Relaxed structures from a DFT study of an adlayer of SiH3 on Si/Ti-terminated C54-TiSi2(131) (axes a < b < c)

They can include metastable forms and reference structures, such as a clean host or a free molecule. Learned potentials proposed many of the starting structures, and made any amorphous part.

A slab (H27Si57Ti24), relaxed in rev-vdW-DF2 with the first 36 atoms held:
108
Lattice="11.2998 0 0 -0.3276 9.7828 0 0 0 25" pbc="T T F"
Ti 2.534 0.134 6.02
Si -0.004 1.211 6
Si 8.731 2.317 6.04
Ti 6.192 3.394 6.02
Si 3.653 4.472 6
Si 1.088 5.578 6.04
Ti 9.849 6.655 6.02
Si 7.311 7.733 6
Si 4.746 8.839 6.04
Si 6.667 0.95 6.575
Si 4.103 2.057 6.615
Ti 1.564 3.134 6.596
Si 10.325 4.211 6.575
Si 7.76 5.317 6.615
Ti 5.221 6.395 6.596
Si 2.682 7.472 6.575
Si 0.117 8.578 6.615
Ti 8.879 9.656 6.596
Si 4.083 0.167 8.302
Si 1.518 1.274 8.342
Ti 10.279 2.351 8.322
Si 7.74 3.428 8.302
Si 5.175 4.535 8.342
Ti 2.636 5.612 8.322
Si 0.098 6.689 8.302
Si 8.832 7.796 8.342
Ti 6.294 8.873 8.322
Si 8.189 1.013 8.918
Ti 5.651 2.09 8.898
Si 3.112 3.168 8.878
Si 0.547 4.274 8.918
Ti 9.308 5.351 8.898
Si 6.769 6.428 8.878
Si 4.204 7.535 8.918
Ti 1.666 8.612 8.898
Si 10.427 9.69 8.878
Ti 3.05 1.308 10.6
Si 0.531 2.38 10.609
Ti 6.702 4.58 10.65
Si 4.184 5.657 10.616
Ti 10.36 7.845 10.638
Si 7.839 8.909 10.61
Si 5.587 0.239 10.678
Si 9.223 3.476 10.659
Si 1.611 6.762 10.669
Si 10.825 5.4 11.11
Si 7.188 2.14 11.151
Si 4.622 3.218 11.216
Si 8.287 6.49 11.208
Si 3.211 8.681 11.178
Si 0.669 9.725 11.222
Ti 9.747 1.039 11.302
Ti 2.1 4.299 11.32
Ti 5.751 7.582 11.314
Ti 7.183 0.291 12.882
Si 4.556 1.439 12.942
Si 1.98 2.353 12.878
Ti 10.824 3.562 12.862
Si 8.3 4.686 12.936
Si 5.617 5.666 12.924
Ti 3.176 6.834 12.883
Si 9.273 8.911 12.917
Si 0.536 8.033 13.07
Si 0.965 5.66 13.177
Si 8.65 2.322 13.341
Si 4.672 8.845 13.388
Ti 6.226 3.28 13.458
Ti 9.868 6.51 13.516
Si 11.253 0.973 13.592
Si 3.617 4.275 13.601
Si 7.282 7.494 13.577
Ti 2.25 9.762 13.572
H 0.168 3.155 14.495
H 3.331 6.258 14.583
H 7.449 0.254 14.774
H 6.414 4.551 14.769
Si 6.24 1.294 15.017
H 9.56 7.627 15.113
H 2.431 1.13 15.163
Si 10.936 4.601 15.246
Si 2.5 7.6 15.26
Si 10.508 0.924 15.837
H 0.98 4.979 15.799
H 1.214 7.05 15.786
Si 6.554 7.583 15.833
Si 6.956 3.395 15.928
Si 3.257 3.742 15.901
H 5.291 0.706 15.991
H 9.128 1.472 15.976
H 5.243 8.279 15.978
H 1.946 3.087 16.174
H 8.368 3.78 16.167
Si 9.897 6.546 16.183
Si 2.295 9.778 16.223
H 7.195 1.79 16.405
H 4.258 2.742 16.366
H 10.32 3.825 16.391
H 10.163 9.334 16.42
H 6.382 6.238 16.473
H 3.402 7.424 16.471
H 7.532 8.382 16.641
H 0.088 1.778 16.69
H 3.392 4.954 16.774
H 8.658 6.138 16.898
H 3.765 0.389 17.089
H 6.137 3.764 17.116
H 1.096 9.683 17.098
H 10.813 7.187 17.166

A slab (H27Si57Ti24), relaxed in rev-vdW-DF2 with the first 36 atoms held:
108
Lattice="11.2998 0 0 -0.3276 9.7828 0 0 0 25" pbc="T T F"
Ti 2.534 0.134 6.02
Si -0.004 1.211 6
Si 8.731 2.317 6.04
Ti 6.192 3.394 6.02
Si 3.653 4.472 6
Si 1.088 5.578 6.04
Ti 9.849 6.655 6.02
Si 7.311 7.733 6
Si 4.746 8.839 6.04
Si 6.667 0.95 6.575
Si 4.103 2.057 6.615
Ti 1.564 3.134 6.596
Si 10.325 4.211 6.575
Si 7.76 5.317 6.615
Ti 5.221 6.395 6.596
Si 2.682 7.472 6.575
Si 0.117 8.578 6.615
Ti 8.879 9.656 6.596
Si 4.083 0.167 8.302
Si 1.518 1.274 8.342
Ti 10.279 2.351 8.322
Si 7.74 3.428 8.302
Si 5.175 4.535 8.342
Ti 2.636 5.612 8.322
Si 0.098 6.689 8.302
Si 8.832 7.796 8.342
Ti 6.294 8.873 8.322
Si 8.189 1.013 8.918
Ti 5.651 2.09 8.898
Si 3.112 3.168 8.878
Si 0.547 4.274 8.918
Ti 9.308 5.351 8.898
Si 6.769 6.428 8.878
Si 4.204 7.535 8.918
Ti 1.666 8.612 8.898
Si 10.427 9.69 8.878
Si 0.499 2.409 10.59
Ti 6.703 4.587 10.632
Si 4.191 5.642 10.621
Ti 10.355 7.829 10.605
Si 7.848 8.904 10.608
Si 5.596 0.234 10.672
Ti 3.027 1.341 10.708
Si 9.23 3.499 10.668
Si 1.6 6.767 10.671
Si 3.217 8.651 11.121
Si 7.194 2.16 11.178
Si 4.653 3.228 11.238
Si 10.853 5.412 11.155
Si 8.303 6.466 11.224
Si 0.615 9.744 11.179
Ti 9.732 1.044 11.313
Ti 2.101 4.327 11.327
Ti 5.767 7.564 11.296
Ti 7.153 0.284 12.88
Ti 10.791 3.556 12.861
Si 5.591 5.66 12.907
Ti 3.146 6.819 12.892
Si 9.27 8.871 12.881
Si 4.652 1.408 12.988
Si 1.887 2.449 12.952
Si 8.236 4.687 12.986
Si 0.574 7.961 12.954
Ti 2.561 0.033 13.326
Si 0.962 5.57 13.34
Si 4.642 8.82 13.292
Si 8.628 2.301 13.362
Ti 6.221 3.256 13.542
Si 11.234 0.944 13.586
Ti 9.885 6.475 13.557
Si 7.314 7.444 13.598
Si 3.655 4.224 13.768
H 11.142 3.106 14.563
H 7.013 9.634 14.622
H 3.157 6.728 14.742
H 6.216 4.527 15.005
H 2.439 0.164 15.138
Si 2.709 1.85 15.131
H 9.834 7.637 15.141
Si 2.416 8.06 15.178
Si 6.671 1.21 15.313
Si 10.195 4.303 15.265
H 8.966 3.63 15.792
Si 6.517 7.443 15.822
H 1.148 7.586 15.796
H 5.095 7.89 15.786
Si 10.659 0.602 15.882
H 5.512 0.544 16.007
H 3.87 1.928 16.049
H 1.496 2.203 15.953
Si 2.978 4.819 16.046
H 1.617 5.428 15.998
H 9.088 9.56 15.969
Si 6.293 3.465 16.154
Si 9.957 6.508 16.211
H 3.303 8.389 16.343
H 7.753 1.213 16.369
H 11.132 4.174 16.454
H 6.546 6.111 16.503
H 3.953 5.827 16.566
H 0.11 9.594 16.552
H 10.426 1.839 16.687
H 7.26 8.412 16.685
H 5.045 3.506 16.967
H 2.884 3.751 17.086
H 7.409 3.859 17.054
H 8.741 6.509 17.071
H -0.183 6.84 17.078

A slab (H27Si57Ti24), relaxed in rev-vdW-DF2 with the first 36 atoms held:
108
Lattice="11.2998 0 0 -0.3276 9.7828 0 0 0 25" pbc="T T F"
Ti 2.534 0.134 6.02
Si -0.004 1.211 6
Si 8.731 2.317 6.04
Ti 6.192 3.394 6.02
Si 3.653 4.472 6
Si 1.088 5.578 6.04
Ti 9.849 6.655 6.02
Si 7.311 7.733 6
Si 4.746 8.839 6.04
Si 6.667 0.95 6.575
Si 4.103 2.057 6.615
Ti 1.564 3.134 6.596
Si 10.325 4.211 6.575
Si 7.76 5.317 6.615
Ti 5.221 6.395 6.596
Si 2.682 7.472 6.575
Si 0.117 8.578 6.615
Ti 8.879 9.656 6.596
Si 4.083 0.167 8.302
Si 1.518 1.274 8.342
Ti 10.279 2.351 8.322
Si 7.74 3.428 8.302
Si 5.175 4.535 8.342
Ti 2.636 5.612 8.322
Si 0.098 6.689 8.302
Si 8.832 7.796 8.342
Ti 6.294 8.873 8.322
Si 8.189 1.013 8.918
Ti 5.651 2.09 8.898
Si 3.112 3.168 8.878
Si 0.547 4.274 8.918
Ti 9.308 5.351 8.898
Si 6.769 6.428 8.878
Si 4.204 7.535 8.918
Ti 1.666 8.612 8.898
Si 10.427 9.69 8.878
Ti 3.046 1.315 10.623
Si 0.531 2.384 10.612
Ti 6.703 4.576 10.623
Si 4.188 5.645 10.611
Ti 10.36 7.837 10.623
Si 7.845 8.906 10.611
Si 5.583 0.237 10.674
Si 9.241 3.497 10.673
Si 1.598 6.758 10.673
Si 7.193 2.151 11.161
Si 4.641 3.204 11.217
Si 10.85 5.412 11.161
Si 8.298 6.466 11.217
Si 3.208 8.673 11.161
Si 0.656 9.727 11.216
Ti 9.744 1.048 11.308
Ti 2.102 4.308 11.308
Ti 5.76 7.57 11.307
Ti 7.163 0.29 12.868
Si 1.954 2.382 12.9
Ti 10.821 3.551 12.867
Si 5.612 5.644 12.899
Ti 3.178 6.811 12.866
Si 9.268 8.904 12.899
Si 4.565 1.445 12.987
Si 8.225 4.705 12.987
Si 0.581 7.966 12.985
Si 8.629 2.319 13.332
Si 0.987 5.58 13.333
Si 4.644 8.841 13.333
Ti 6.219 3.243 13.539
Ti 9.877 6.504 13.538
Ti 2.233 9.763 13.54
Si -0.026 0.937 13.597
Si 3.633 4.2 13.594
Si 7.288 7.46 13.597
H 11.144 3.236 14.635
H 3.515 6.507 14.634
H 7.154 9.765 14.639
H 2.423 1.197 15.069
H 6.084 4.468 15.064
H 9.739 7.728 15.064
Si 6.437 1.141 15.199
Si 10.105 4.402 15.2
Si 2.452 7.652 15.197
H 5.173 0.523 15.69
H 8.842 3.779 15.687
H 1.189 7.025 15.68
Si 10.516 0.955 15.835
Si 2.882 4.209 15.835
Si 6.53 7.478 15.835
H 9.134 1.514 15.906
H 1.497 4.757 15.911
H 5.146 8.032 15.907
Si 2.627 0.069 16.15
Si 6.295 3.342 16.147
Si 9.945 6.604 16.148
H 7.233 1.103 16.511
H 2.85 2.868 16.5
H 10.903 4.357 16.508
H 6.49 6.139 16.506
H 3.241 7.606 16.513
H 10.144 9.399 16.506
H 0.076 1.861 16.66
H 3.738 5.117 16.66
H 7.387 8.386 16.661
H 3.748 0.468 17.038
H 5.099 3.191 17.023
H 7.418 3.745 17.03
H 8.744 6.454 17.018
H -0.235 7.008 17.035
H 1.098 9.7 17.018
